Relaxed surfaces of SrCa2SiO5 (I4/mcm)

Miller indices refer to the conventional cell with roughly a = 6.6 Å, c = 10.6 Å. A slab's termination, or an adsorbate's site, needn't be the most stable one. Unless it was free, the lattice is the bulk crystal's, which may come from another functional.

A (100) slab with C added as an adsorbate (CCa12O30Si6Sr6, net moment 1.8 μB), relaxed in RPBE with the first 36 atoms held:
55
Lattice="6.7458 0 0 0 10.8041 0 0 0 26.3152" pbc="T T F"
Ca 4.851 0 6.845
Ca 1.895 5.402 6.845
O 5.547 2.015 7.395
O 1.199 3.387 7.395
O 1.199 7.417 7.395
O 5.547 8.789 7.395
Si 0 2.701 8.32
Si 0 8.103 8.32
O 3.536 0 8.496
O 3.21 5.402 8.496
Sr 3.373 2.701 8.636
Sr 3.373 8.103 8.636
O 0.671 1.565 9.334
O 6.075 3.837 9.334
O 6.075 6.967 9.334
O 0.671 9.239 9.334
Ca 5.554 0 9.996
Ca 1.191 5.402 9.996
Ca 2.007 0 10.303
Ca 4.738 5.402 10.303
O 4.29 1.72 10.952
O 2.456 3.682 10.952
O 2.456 7.122 10.952
O 4.29 9.084 10.952
O 0 0 11.908
Sr 0 2.701 11.908
Si 3.373 2.701 11.908
O 0 5.402 11.908
Sr 0 8.103 11.908
Si 3.373 8.103 11.908
O 2.456 1.72 12.863
O 4.29 3.682 12.863
O 4.29 7.122 12.863
O 2.456 9.084 12.863
Ca 4.738 0 13.513
Ca 2.007 5.402 13.513
Ca 1.196 0 13.808
Ca 5.621 5.405 13.833
O 6.03 1.587 14.441
O 0.744 3.802 14.378
O 0.775 7.019 14.369
O 6.032 9.215 14.438
Sr 3.401 2.604 15.281
Sr 3.391 8.185 15.275
Si 0.017 2.72 15.404
Si 0.02 8.081 15.396
O 3.22 10.794 15.397
O 3.239 5.391 15.498
O 5.596 3.556 16.234
O 5.6 7.213 16.194
O 1.143 1.978 16.359
O 1.129 8.822 16.371
C 3.085 5.401 16.791
Ca 1.816 10.801 17.021
Ca 5.448 5.397 17.41
